Relaxed structures from a DFT study of interstitial S inside the layer in free-standing monolayer MoS2 (2H) under 4% biaxial tension

They can include metastable forms and reference structures, such as a clean host or a free molecule. Learned potentials proposed many of the starting structures, and made any amorphous part.

A slab (Mo36S73, charge -2, net moment 4 μB), relaxed in r2SCAN+rVV10:
109
Lattice="19.7951 0 0 -9.8976 17.1431 0 0 0 19" pbc="T T F"
S -7.737 15.896 7.633
S -1.662 4.961 7.941
S 4.772 16.102 7.941
S 3.251 1.856 8.037
S 6.603 1.901 7.986
S 9.903 1.905 7.985
S 13.204 1.892 7.994
S 16.55 1.874 8.042
S -0.021 2.188 7.957
S 4.947 4.753 7.994
S 8.254 4.758 7.987
S 11.557 4.757 7.987
S 14.861 4.763 7.994
S 1.663 4.91 7.965
S 6.608 7.614 7.986
S 9.904 7.616 7.987
S 13.199 7.615 7.985
S -3.302 7.674 7.975
S 0.006 7.704 7.971
S 3.311 7.655 7.976
S 4.924 10.449 7.976
S -4.912 10.451 7.977
S -1.631 10.484 7.971
S 1.643 10.481 7.972
S 8.255 10.483 7.995
S 11.552 10.475 7.987
S -6.457 13.234 7.99
S 6.478 13.249 7.965
S -3.214 13.285 7.963
S 0.003 13.313 7.971
S 3.23 13.286 7.971
S 9.915 13.401 8.036
S -4.791 16.118 7.989
S 7.995 16.067 7.957
S -1.607 16.171 7.977
S 1.602 16.166 7.974
Mo 18.83 0.558 9.495
Mo 4.948 2.838 9.5
Mo 14.864 2.847 9.5
Mo 8.253 2.853 9.501
Mo 11.552 2.852 9.5
Mo 1.657 3.07 9.499
Mo -1.641 3.164 9.5
Mo 6.604 5.71 9.5
Mo 9.905 5.71 9.5
Mo 13.204 5.714 9.5
Mo -3.298 5.804 9.5
Mo -0.006 5.845 9.5
Mo 3.314 5.779 9.5
Mo -4.941 8.577 9.501
Mo -1.645 8.618 9.5
Mo 1.656 8.609 9.5
Mo 4.949 8.572 9.5
Mo 8.255 8.569 9.5
Mo 11.553 8.569 9.501
Mo -6.545 11.368 9.502
Mo -3.258 11.41 9.501
Mo 0.005 11.426 9.5
Mo 3.271 11.405 9.5
Mo 6.55 11.385 9.5
Mo 9.913 11.44 9.501
Mo -4.81 14.206 9.502
Mo 4.834 14.226 9.5
Mo 8.069 14.175 9.499
Mo -8.03 14.266 9.5
Mo -1.612 14.26 9.501
Mo 1.613 14.259 9.5
S -8.843 16.537 9.498
Mo -6.471 16.963 9.5
Mo 6.339 16.982 9.5
Mo -3.218 17.127 9.502
Mo 0 17.133 9.501
Mo 3.223 17.097 9.5
S 3.25 1.855 10.962
S 6.603 1.902 11.016
S 9.904 1.905 11.016
S 13.204 1.892 11.006
S 16.548 1.875 10.958
S -0.021 2.184 11.039
S 4.947 4.754 11.006
S 8.254 4.758 11.014
S 11.556 4.757 11.013
S 14.861 4.763 11.006
S 1.663 4.909 11.034
S 6.607 7.614 11.014
S 9.904 7.616 11.014
S 13.199 7.614 11.016
S -3.302 7.674 11.026
S 0.007 7.704 11.029
S 3.311 7.655 11.023
S -4.911 10.45 11.025
S 4.924 10.449 11.023
S -1.63 10.484 11.03
S 1.643 10.481 11.028
S 8.254 10.483 11.006
S 11.551 10.475 11.016
S -6.458 13.234 11.014
S 6.479 13.249 11.034
S -3.213 13.284 11.039
S 0.004 13.313 11.03
S 3.23 13.286 11.029
S 9.915 13.403 10.963
S -4.791 16.119 11.014
S 7.999 16.069 11.039
S -1.606 16.171 11.025
S 1.602 16.166 11.026
S -1.661 4.961 11.06
S 4.773 16.101 11.06
S -7.741 15.899 11.367

A slab (Mo36S73, charge -2), relaxed in HSE06:
109
Lattice="19.6581 0 0 -9.829 17.0244 0 0 0 19" pbc="T T F"
S -7.45 15.651 7.618
S -0.171 2.123 7.931
S 7.905 16.111 7.931
S 6.528 1.876 7.994
S 9.795 1.898 7.992
S 13.037 1.916 7.994
S 16.282 1.949 8.025
S 4.877 4.682 7.999
S 8.156 4.735 7.991
S 1.594 4.759 7.996
S 11.42 4.756 7.992
S 14.688 4.776 7.994
S -1.702 4.882 7.969
S -3.276 7.602 7.979
S 0.016 7.597 7.978
S 3.285 7.554 7.991
S 6.547 7.57 7.993
S 9.806 7.593 7.991
S 13.083 7.593 7.992
S -4.836 10.35 7.977
S -1.572 10.374 7.977
S 1.672 10.384 7.981
S 4.93 10.403 7.991
S 11.468 10.433 7.994
S 8.213 10.46 7.998
S -6.319 13.083 7.994
S -3.113 13.147 7.959
S 0.059 13.199 7.977
S 3.257 13.212 7.977
S 6.505 13.264 7.996
S -4.66 15.955 7.994
S -1.552 16.038 7.977
S 1.607 16.06 7.979
S 4.75 16.057 7.969
S 3.174 1.768 8.058
S 9.885 13.392 8.057
Mo 13.011 0 9.499
Mo 18.966 0.399 9.501
Mo 4.866 2.783 9.499
Mo 8.158 2.84 9.499
Mo 1.471 2.891 9.5
Mo 11.412 2.861 9.499
Mo 14.656 2.888 9.5
Mo -1.741 3.057 9.501
Mo 3.256 5.664 9.499
Mo 6.522 5.667 9.498
Mo 9.789 5.698 9.498
Mo 13.058 5.711 9.499
Mo -3.323 5.756 9.5
Mo -0.034 5.751 9.5
Mo -4.897 8.508 9.499
Mo -1.613 8.519 9.499
Mo 1.654 8.512 9.499
Mo 4.918 8.51 9.499
Mo 8.182 8.542 9.498
Mo 11.448 8.54 9.498
Mo -6.453 11.252 9.499
Mo -3.182 11.295 9.498
Mo 0.05 11.321 9.498
Mo 3.285 11.335 9.499
Mo 6.552 11.372 9.499
Mo 9.851 11.419 9.499
Mo -7.86 14.131 9.5
Mo -4.678 14.05 9.499
Mo -1.544 14.132 9.498
Mo 1.644 14.161 9.499
Mo 4.832 14.179 9.5
Mo 8.061 14.305 9.5
S -8.669 16.355 9.497
Mo -6.338 16.766 9.5
Mo -3.142 16.987 9.499
Mo 0.013 17.011 9.499
Mo 6.311 17.003 9.501
S 3.175 1.768 10.942
S 9.885 13.391 10.942
S 6.528 1.876 11.004
S 9.794 1.898 11.005
S 13.036 1.916 11.005
S 16.282 1.949 10.976
S 4.877 4.682 10.999
S 8.156 4.735 11.005
S 1.595 4.76 11.004
S 11.42 4.756 11.006
S 14.688 4.777 11.005
S -1.702 4.883 11.031
S -3.276 7.603 11.019
S 0.016 7.598 11.021
S 3.285 7.554 11.006
S 6.547 7.57 11.004
S 9.806 7.593 11.005
S 13.083 7.593 11.005
S -4.836 10.35 11.02
S -1.572 10.374 11.021
S 1.671 10.385 11.016
S 4.93 10.402 11.006
S 11.468 10.433 11.004
S 8.213 10.459 10.999
S -6.318 13.083 11.004
S -3.113 13.147 11.038
S 0.059 13.199 11.021
S 3.257 13.212 11.021
S 6.504 13.263 11.004
S -4.66 15.955 11.004
S -1.552 16.037 11.02
S 1.606 16.06 11.019
S 4.749 16.057 11.031
S -0.17 2.123 11.07
S 7.905 16.11 11.07
S -7.448 15.65 11.382

A slab (Mo36S73, charge -2, net moment 2 μB), relaxed in HSE06:
109
Lattice="19.6581 0 0 -9.829 17.0244 0 0 0 19" pbc="T T F"
S -7.554 15.707 7.634
S -0.085 2.176 7.928
S 3.205 1.819 8.05
S 6.548 1.884 7.99
S 9.823 1.891 7.992
S 13.089 1.893 7.995
S 16.376 1.906 8.04
S 4.901 4.702 7.999
S 8.184 4.726 7.991
S 11.457 4.734 7.992
S 14.732 4.748 7.996
S 1.631 4.845 7.976
S -1.669 4.919 7.956
S -3.277 7.617 7.979
S 0.01 7.637 7.975
S 3.285 7.582 7.986
S 6.556 7.558 7.991
S 9.826 7.568 7.991
S 13.102 7.572 7.991
S -4.859 10.369 7.98
S -1.599 10.4 7.976
S 1.646 10.4 7.978
S 4.897 10.374 7.984
S 8.201 10.416 8.001
S 11.474 10.404 7.99
S -6.372 13.118 7.997
S -3.156 13.175 7.962
S 0.028 13.215 7.977
S 3.229 13.202 7.978
S 6.443 13.168 7.97
S 9.869 13.32 8.048
S -4.721 15.985 7.998
S 4.772 16.021 7.961
S 7.961 15.992 7.976
S -1.576 16.052 7.981
S 1.61 16.058 7.98
Mo 18.876 0.511 9.5
Mo 4.897 2.802 9.499
Mo 8.184 2.834 9.498
Mo 11.453 2.841 9.499
Mo 14.72 2.853 9.499
Mo 1.59 3.007 9.5
Mo -1.666 3.119 9.5
Mo 3.28 5.71 9.499
Mo 6.546 5.664 9.498
Mo 9.821 5.676 9.498
Mo 13.094 5.686 9.499
Mo -3.297 5.765 9.499
Mo -0.016 5.796 9.499
Mo -4.9 8.516 9.499
Mo -1.624 8.547 9.499
Mo 1.647 8.538 9.499
Mo 4.914 8.504 9.499
Mo 8.192 8.512 9.499
Mo 11.466 8.515 9.499
Mo -6.48 11.271 9.499
Mo -3.211 11.32 9.499
Mo 0.024 11.339 9.499
Mo 3.26 11.326 9.499
Mo 6.512 11.311 9.499
Mo 9.853 11.367 9.499
Mo -4.73 14.08 9.5
Mo -1.576 14.15 9.499
Mo 4.818 14.14 9.499
Mo 8.025 14.087 9.499
Mo -7.928 14.152 9.5
Mo 1.623 14.163 9.499
S -8.767 16.415 9.496
Mo -6.402 16.811 9.5
Mo 6.338 16.923 9.5
Mo -3.173 17.003 9.499
Mo 0.013 17.012 9.499
Mo 3.207 17.001 9.499
S 3.206 1.819 10.949
S 6.548 1.884 11.007
S 9.823 1.892 11.005
S 13.088 1.893 11.002
S 16.375 1.906 10.96
S 4.901 4.702 10.998
S 8.184 4.726 11.006
S 11.457 4.734 11.005
S 14.731 4.748 11.002
S 1.632 4.846 11.022
S -1.669 4.92 11.043
S -3.278 7.617 11.019
S 0.01 7.637 11.023
S 3.285 7.582 11.012
S 6.556 7.558 11.006
S 9.826 7.568 11.006
S 13.102 7.572 11.006
S -4.859 10.368 11.018
S -1.599 10.4 11.022
S 1.646 10.4 11.02
S 4.897 10.373 11.013
S 8.202 10.416 10.996
S 11.474 10.404 11.007
S -6.372 13.117 11.002
S -3.155 13.174 11.037
S 0.029 13.215 11.021
S 3.229 13.201 11.02
S 6.443 13.168 11.028
S 9.869 13.319 10.95
S -4.72 15.986 11.001
S 4.771 16.02 11.038
S 7.962 15.991 11.024
S -1.576 16.053 11.017
S 1.609 16.058 11.018
S -0.084 2.176 11.071
S -7.552 15.705 11.366

A slab (Mo36S73, charge -2, net moment 4 μB), relaxed in HSE06:
109
Lattice="19.6581 0 0 -9.829 17.0244 0 0 0 19" pbc="T T F"
S -7.693 15.791 7.657
S -1.653 4.943 7.946
S 4.722 15.985 7.946
S 3.222 1.843 8.048
S 6.554 1.891 7.991
S 9.831 1.893 7.992
S 13.107 1.876 8.003
S -0.023 2.191 7.975
S 4.91 4.724 8.002
S 8.194 4.727 7.993
S 11.474 4.725 7.993
S 14.758 4.735 8.004
S 1.648 4.895 7.969
S -3.283 7.63 7.979
S 3.283 7.61 7.983
S 6.558 7.563 7.993
S 9.832 7.564 7.993
S 13.105 7.564 7.992
S 0.001 7.661 7.977
S -4.882 10.38 7.982
S -1.625 10.418 7.975
S 1.623 10.412 7.977
S 4.88 10.376 7.983
S 8.192 10.41 8.002
S 11.469 10.403 7.992
S -6.408 13.142 7.992
S 6.414 13.15 7.969
S -3.193 13.193 7.966
S -0.005 13.223 7.975
S 3.195 13.193 7.977
S 9.844 13.313 8.048
S 7.92 15.949 7.975
S -4.756 16.003 7.992
S -1.601 16.062 7.982
S 1.579 16.052 7.979
S 16.433 1.862 8.055
Mo 18.692 0.558 9.497
Mo 4.912 2.82 9.499
Mo 8.193 2.836 9.499
Mo 11.467 2.834 9.499
Mo 14.757 2.829 9.499
Mo 1.647 3.071 9.499
Mo -1.641 3.16 9.499
Mo 3.29 5.75 9.499
Mo 6.556 5.672 9.499
Mo 9.833 5.672 9.499
Mo 13.108 5.677 9.499
Mo -3.276 5.78 9.499
Mo -0.01 5.82 9.499
Mo -4.91 8.523 9.499
Mo 4.91 8.515 9.499
Mo 8.195 8.511 9.499
Mo 11.469 8.512 9.499
Mo -1.639 8.568 9.499
Mo 1.639 8.557 9.499
Mo -6.502 11.291 9.499
Mo -3.239 11.335 9.499
Mo 3.238 11.326 9.499
Mo 6.494 11.301 9.499
Mo -0.003 11.351 9.499
Mo 9.843 11.36 9.499
Mo -4.775 14.106 9.499
Mo 4.784 14.123 9.499
Mo 7.993 14.063 9.499
Mo -7.967 14.159 9.499
Mo -1.607 14.162 9.499
Mo 1.589 14.16 9.499
S -8.764 16.41 9.497
Mo -6.416 16.844 9.499
Mo 6.271 16.866 9.499
Mo -3.201 17.01 9.499
Mo -0.007 17.015 9.499
Mo 3.186 16.972 9.499
S 16.433 1.862 10.944
S 9.844 13.313 10.95
S 3.222 1.843 10.95
S 6.554 1.891 11.006
S 9.831 1.894 11.006
S 13.107 1.877 10.994
S -0.023 2.19 11.021
S 4.91 4.724 10.996
S 8.194 4.727 11.005
S 11.474 4.725 11.004
S 14.758 4.735 10.994
S 1.648 4.894 11.029
S -3.283 7.63 11.019
S 3.283 7.61 11.015
S 6.559 7.563 11.005
S 9.832 7.564 11.005
S 13.105 7.564 11.006
S 0.001 7.661 11.021
S -4.882 10.38 11.015
S -1.625 10.418 11.023
S 1.623 10.412 11.021
S 4.88 10.376 11.015
S 8.193 10.41 10.996
S 11.469 10.403 11.006
S -6.408 13.142 11.005
S 6.415 13.15 11.029
S -3.193 13.193 11.031
S -0.005 13.223 11.023
S 3.195 13.193 11.021
S 7.921 15.95 11.022
S -4.756 16.003 11.005
S -1.602 16.062 11.015
S 1.579 16.052 11.019
S -1.653 4.943 11.052
S 4.722 15.985 11.052
S -7.689 15.789 11.343

A slab (Mo36S73, charge -2, net moment 2 μB), relaxed in HSE06:
109
Lattice="19.6581 0 0 -9.829 17.0244 0 0 0 19" pbc="T T F"
S -7.678 15.786 7.653
S -1.658 4.934 7.946
S 4.715 15.988 7.945
S 3.222 1.837 8.045
S 6.554 1.889 7.991
S 9.828 1.893 7.99
S 13.101 1.878 8.001
S -0.029 2.18 7.978
S 4.908 4.723 8
S 8.192 4.729 7.991
S 11.47 4.728 7.992
S 14.752 4.737 8.001
S 1.645 4.884 7.971
S -3.283 7.627 7.977
S 3.285 7.608 7.981
S 6.559 7.566 7.991
S 9.83 7.569 7.991
S 13.102 7.567 7.99
S 0.002 7.655 7.976
S -4.88 10.378 7.98
S -1.622 10.413 7.974
S 1.627 10.41 7.975
S 4.887 10.382 7.982
S 8.196 10.419 7.998
S 11.466 10.409 7.99
S -6.402 13.139 7.99
S -3.188 13.189 7.964
S -0.002 13.219 7.973
S 3.198 13.193 7.974
S 6.424 13.165 7.968
S 9.846 13.325 8.047
S -4.746 15.998 7.99
S 7.903 15.967 7.952
S -1.598 16.058 7.979
S 1.577 16.051 7.976
S 16.418 1.866 8.05
Mo 18.698 0.525 9.497
Mo 4.91 2.818 9.497
Mo 8.191 2.836 9.497
Mo 11.462 2.835 9.497
Mo 14.75 2.832 9.497
Mo -1.649 3.144 9.496
Mo 1.638 3.053 9.497
Mo 3.288 5.746 9.497
Mo 6.555 5.673 9.497
Mo 9.83 5.676 9.497
Mo 13.104 5.68 9.497
Mo -3.28 5.777 9.497
Mo -0.011 5.813 9.497
Mo -4.91 8.522 9.497
Mo 4.913 8.517 9.497
Mo 8.195 8.517 9.497
Mo 11.467 8.517 9.497
Mo -1.638 8.563 9.497
Mo 1.641 8.554 9.497
Mo -6.501 11.289 9.497
Mo -3.237 11.332 9.497
Mo 0 11.348 9.497
Mo 3.241 11.328 9.497
Mo 6.505 11.312 9.497
Mo 9.842 11.372 9.497
Mo -4.767 14.102 9.497
Mo 4.784 14.125 9.497
Mo 7.994 14.099 9.497
Mo -7.959 14.162 9.497
Mo -1.603 14.158 9.497
Mo 1.592 14.159 9.497
S -8.751 16.405 9.494
Mo -6.407 16.838 9.497
Mo 6.266 16.876 9.496
Mo -3.195 17.006 9.497
Mo -0.008 17.014 9.497
Mo 3.179 16.973 9.497
S 3.223 1.835 10.95
S 16.42 1.865 10.942
S 9.847 13.325 10.948
S 6.554 1.889 11.003
S 9.828 1.893 11.004
S 13.101 1.878 10.993
S -0.03 2.181 11.016
S 4.908 4.723 10.994
S 8.192 4.729 11.003
S 11.47 4.728 11.002
S 14.752 4.737 10.992
S -1.658 4.933 11.046
S 1.645 4.884 11.023
S -3.283 7.627 11.017
S 3.285 7.608 11.013
S 6.559 7.566 11.003
S 9.83 7.569 11.003
S 13.102 7.567 11.004
S 0.002 7.655 11.018
S -4.88 10.378 11.014
S -1.622 10.413 11.02
S 1.627 10.41 11.018
S 4.887 10.382 11.012
S 8.196 10.419 10.995
S 11.466 10.409 11.004
S -6.403 13.139 11.003
S -3.188 13.189 11.031
S -0.001 13.219 11.021
S 3.198 13.193 11.019
S 6.424 13.165 11.025
S -4.747 15.998 11.004
S 4.715 15.988 11.048
S 7.903 15.966 11.042
S -1.598 16.058 11.015
S 1.577 16.051 11.017
S -7.669 15.781 11.347

A slab (Mo36S73), relaxed in r2SCAN+rVV10:
109
Lattice="19.7951 0 0 -9.8976 17.1431 0 0 0 19" pbc="T T F"
S 8.25 16.191 7.041
S 0.007 1.902 8.913
S 3.3 1.905 8.911
S 6.599 1.905 8.906
S 9.898 1.905 8.906
S 13.196 1.905 8.91
S 16.489 1.902 8.913
S -1.649 4.758 8.907
S 1.651 4.764 8.906
S 4.95 4.761 8.906
S 8.248 4.762 8.907
S 11.547 4.762 8.906
S 14.845 4.764 8.905
S -3.299 7.618 8.903
S 0 7.619 8.903
S 3.3 7.619 8.905
S 6.599 7.618 8.906
S 9.897 7.618 8.906
S 13.196 7.619 8.905
S -4.949 10.476 8.903
S -1.649 10.476 8.903
S 1.65 10.476 8.903
S 4.948 10.474 8.905
S 8.248 10.475 8.911
S 11.548 10.474 8.906
S -6.601 13.335 8.908
S -3.299 13.333 8.903
S 0 13.333 8.903
S 3.303 13.335 8.906
S 6.605 13.328 8.913
S 9.893 13.329 8.914
S -8.246 16.197 8.914
S -4.946 16.19 8.906
S -1.65 16.191 8.905
S 1.647 16.191 8.905
S 4.947 16.198 8.912
S 8.248 16.19 8.967
Mo 0.039 0.022 10.449
Mo 6.6 0 10.424
Mo 9.897 0 10.423
Mo 16.458 0.022 10.448
Mo -1.65 2.855 10.428
Mo 1.649 2.864 10.428
Mo 4.951 2.858 10.426
Mo 8.248 2.857 10.424
Mo 11.546 2.858 10.425
Mo 14.847 2.864 10.428
Mo -3.3 5.716 10.423
Mo 0.001 5.716 10.423
Mo 3.3 5.715 10.424
Mo 6.599 5.714 10.425
Mo 9.898 5.714 10.425
Mo 13.196 5.715 10.424
Mo -4.948 8.572 10.421
Mo -1.649 8.571 10.42
Mo 1.649 8.572 10.421
Mo 4.949 8.57 10.424
Mo 8.248 8.569 10.426
Mo 11.548 8.57 10.424
Mo -6.597 11.427 10.423
Mo -3.299 11.428 10.421
Mo 0 11.429 10.42
Mo 3.299 11.427 10.422
Mo 6.593 11.425 10.428
Mo 9.904 11.425 10.429
Mo 8.249 14.241 10.449
Mo -8.249 14.286 10.429
Mo -4.947 14.285 10.423
Mo -1.649 14.285 10.421
Mo 1.648 14.286 10.422
Mo 4.951 14.287 10.427
Mo -6.592 17.14 10.428
Mo 3.294 17.139 10.428
S 3.302 1.907 11.944
S 6.6 1.904 11.943
S 9.897 1.904 11.942
S 13.194 1.906 11.943
S -1.649 4.765 11.94
S 1.651 4.769 11.943
S 4.95 4.763 11.943
S 8.248 4.762 11.942
S 11.547 4.763 11.943
S 14.845 4.768 11.943
S -3.298 7.62 11.94
S 0 7.621 11.939
S 3.298 7.62 11.94
S 6.598 7.618 11.943
S 9.898 7.618 11.943
S 13.198 7.62 11.941
S -4.947 10.476 11.94
S -1.649 10.476 11.938
S 1.649 10.476 11.939
S 4.944 10.472 11.943
S 8.248 10.473 11.944
S 11.552 10.472 11.944
S -6.595 13.331 11.941
S -3.298 13.332 11.94
S 0 13.332 11.939
S 3.297 13.332 11.94
S -4.942 16.188 11.943
S -1.649 16.189 11.941
S 1.644 16.188 11.943
S 8.248 16.191 11.92
S 0.006 1.925 11.958
S 16.49 1.924 11.957
S 6.584 13.319 11.957
S 9.912 13.318 11.959
S -8.227 16.186 11.959
S 4.929 16.185 11.957

A slab (Mo36S73), relaxed in HSE06:
109
Lattice="19.6581 0 0 -9.829 17.0244 0 0 0 19" pbc="T T F"
S 8.185 16.079 7.048
S 0.008 1.892 8.924
S 3.278 1.893 8.923
S 6.553 1.892 8.919
S 9.83 1.892 8.919
S 13.105 1.892 8.923
S 16.375 1.891 8.924
S -1.638 4.725 8.92
S 1.64 4.731 8.918
S 4.916 4.729 8.919
S 8.192 4.729 8.919
S 11.467 4.729 8.919
S 14.743 4.731 8.918
S -3.276 7.566 8.916
S 0.001 7.566 8.915
S 3.278 7.566 8.917
S 6.554 7.566 8.919
S 9.829 7.566 8.919
S 13.105 7.566 8.917
S -4.914 10.404 8.916
S -1.637 10.404 8.915
S 1.639 10.404 8.915
S 4.914 10.401 8.918
S 8.191 10.402 8.923
S 11.469 10.402 8.918
S -6.555 13.242 8.92
S -3.276 13.241 8.915
S 0.001 13.241 8.915
S 3.28 13.243 8.919
S 6.557 13.235 8.924
S 9.826 13.235 8.925
S -8.186 16.085 8.925
S -4.912 16.078 8.918
S -1.638 16.079 8.917
S 1.636 16.079 8.918
S 4.911 16.085 8.924
S 8.19 16.078 8.973
Mo 0.036 0.021 10.447
Mo 6.554 0 10.428
Mo 9.828 0 10.428
Mo 16.346 0.021 10.448
Mo -1.638 2.836 10.432
Mo 1.638 2.844 10.432
Mo 4.917 2.838 10.43
Mo 8.192 2.837 10.429
Mo 11.466 2.838 10.43
Mo 14.745 2.844 10.432
Mo -3.277 5.676 10.427
Mo 0.002 5.676 10.427
Mo 3.278 5.676 10.428
Mo 6.553 5.675 10.429
Mo 9.83 5.675 10.429
Mo 13.105 5.676 10.428
Mo -4.913 8.512 10.426
Mo -1.638 8.512 10.425
Mo 1.638 8.513 10.426
Mo 4.915 8.511 10.428
Mo 8.192 8.51 10.43
Mo 11.468 8.511 10.428
Mo -6.551 11.348 10.427
Mo -3.276 11.349 10.425
Mo 0.001 11.35 10.425
Mo 3.276 11.348 10.427
Mo 6.547 11.346 10.432
Mo 9.835 11.346 10.432
Mo 8.192 14.145 10.448
Mo -8.192 14.187 10.432
Mo -4.912 14.186 10.427
Mo -1.637 14.186 10.426
Mo 1.637 14.187 10.427
Mo 4.917 14.188 10.432
Mo -6.547 17.021 10.432
Mo 3.271 17.021 10.432
S 3.279 1.893 11.939
S 6.554 1.891 11.939
S 9.829 1.892 11.939
S 13.104 1.893 11.939
S -1.638 4.731 11.937
S 1.64 4.735 11.939
S 4.916 4.73 11.939
S 8.192 4.729 11.938
S 11.467 4.73 11.939
S 14.743 4.735 11.94
S -3.275 7.568 11.936
S 0 7.568 11.936
S 3.276 7.567 11.937
S 6.553 7.565 11.939
S 9.83 7.565 11.939
S 13.107 7.567 11.937
S -4.912 10.403 11.936
S -1.637 10.404 11.934
S 1.638 10.404 11.936
S 4.91 10.4 11.94
S 8.191 10.401 11.94
S 11.473 10.4 11.94
S -6.55 13.24 11.937
S -3.274 13.24 11.936
S 0 13.24 11.936
S 3.275 13.24 11.936
S -4.908 16.076 11.939
S -1.638 16.077 11.937
S 1.633 16.076 11.939
S 8.191 16.079 11.914
S 0.006 1.909 11.952
S 16.376 1.91 11.952
S 6.54 13.227 11.952
S 9.843 13.227 11.952
S -8.172 16.075 11.952
S 4.896 16.074 11.952

A slab (Mo36S73, charge +2), relaxed in HSE06:
109
Lattice="19.6581 0 0 -9.829 17.0244 0 0 0 19" pbc="T T F"
S 0 2.072 7.927
S -6.396 13.151 7.927
S 6.397 13.151 7.927
S 3.302 1.936 7.994
S 6.569 1.901 7.993
S 9.829 1.898 7.99
S 13.089 1.901 7.993
S 16.357 1.936 7.994
S 4.927 4.743 7.988
S 8.196 4.726 7.99
S 11.462 4.726 7.99
S 14.731 4.743 7.988
S -1.651 4.783 7.987
S 1.651 4.783 7.988
S 6.547 7.548 7.988
S 9.829 7.548 7.993
S 13.111 7.548 7.988
S -3.272 7.569 7.987
S 0 7.582 7.986
S 3.272 7.569 7.987
S -4.874 10.365 7.988
S -1.624 10.396 7.986
S 1.625 10.396 7.986
S 4.874 10.365 7.988
S 8.165 10.36 7.994
S 11.493 10.36 7.994
S 9.829 13.113 7.985
S -3.222 13.225 7.988
S 0 13.236 7.987
S 3.223 13.225 7.987
S -8.08 16.143 7.985
S -4.863 16.078 7.994
S -1.62 16.082 7.988
S 1.62 16.082 7.988
S 4.864 16.078 7.994
S 8.08 16.143 7.985
Mo 3.357 0.047 9.5
Mo 6.584 0.003 9.503
Mo 9.829 0.007 9.504
Mo 13.074 0.003 9.503
Mo 16.302 0.046 9.5
Mo 0 0.324 9.498
Mo 8.199 2.842 9.504
Mo 11.459 2.842 9.504
Mo -1.638 2.909 9.501
Mo 1.638 2.909 9.501
Mo 4.933 2.863 9.502
Mo 14.726 2.863 9.503
Mo -3.288 5.695 9.503
Mo 0 5.71 9.503
Mo 3.289 5.695 9.503
Mo 6.559 5.671 9.504
Mo 9.829 5.665 9.504
Mo 13.099 5.671 9.504
Mo -4.903 8.491 9.503
Mo -1.634 8.514 9.504
Mo 1.634 8.514 9.504
Mo 4.903 8.492 9.503
Mo 8.178 8.484 9.502
Mo 11.481 8.484 9.502
Mo -6.49 11.314 9.501
Mo -3.246 11.332 9.503
Mo 0 11.345 9.504
Mo 3.246 11.332 9.503
Mo 6.491 11.314 9.501
Mo 9.829 11.257 9.5
Mo -7.91 14.025 9.498
Mo 7.911 14.025 9.498
Mo -4.852 14.151 9.501
Mo -1.614 14.187 9.503
Mo 1.615 14.187 9.503
Mo 4.853 14.151 9.501
S 9.829 15.133 9.497
S 3.301 1.935 11.008
S 6.568 1.9 11.013
S 9.829 1.898 11.018
S 13.09 1.9 11.013
S 16.358 1.934 11.008
S 4.927 4.742 11.018
S 8.196 4.726 11.018
S 11.462 4.726 11.018
S 14.732 4.742 11.018
S -1.651 4.781 11.017
S 1.651 4.781 11.017
S 6.547 7.549 11.018
S 9.829 7.549 11.013
S 13.111 7.549 11.018
S -3.272 7.569 11.021
S 0 7.581 11.022
S 3.273 7.569 11.021
S -4.875 10.366 11.017
S -1.625 10.396 11.022
S 1.625 10.396 11.022
S 4.876 10.366 11.017
S 8.166 10.361 11.008
S 11.492 10.361 11.008
S 9.829 13.115 11.012
S -3.224 13.226 11.017
S 0 13.237 11.021
S 3.225 13.226 11.017
S -8.082 16.142 11.012
S -4.865 16.078 11.008
S -1.621 16.082 11.018
S 1.621 16.082 11.018
S 4.866 16.078 11.008
S 8.082 16.142 11.013
S 0 2.07 11.073
S -6.398 13.152 11.073
S 6.398 13.152 11.073
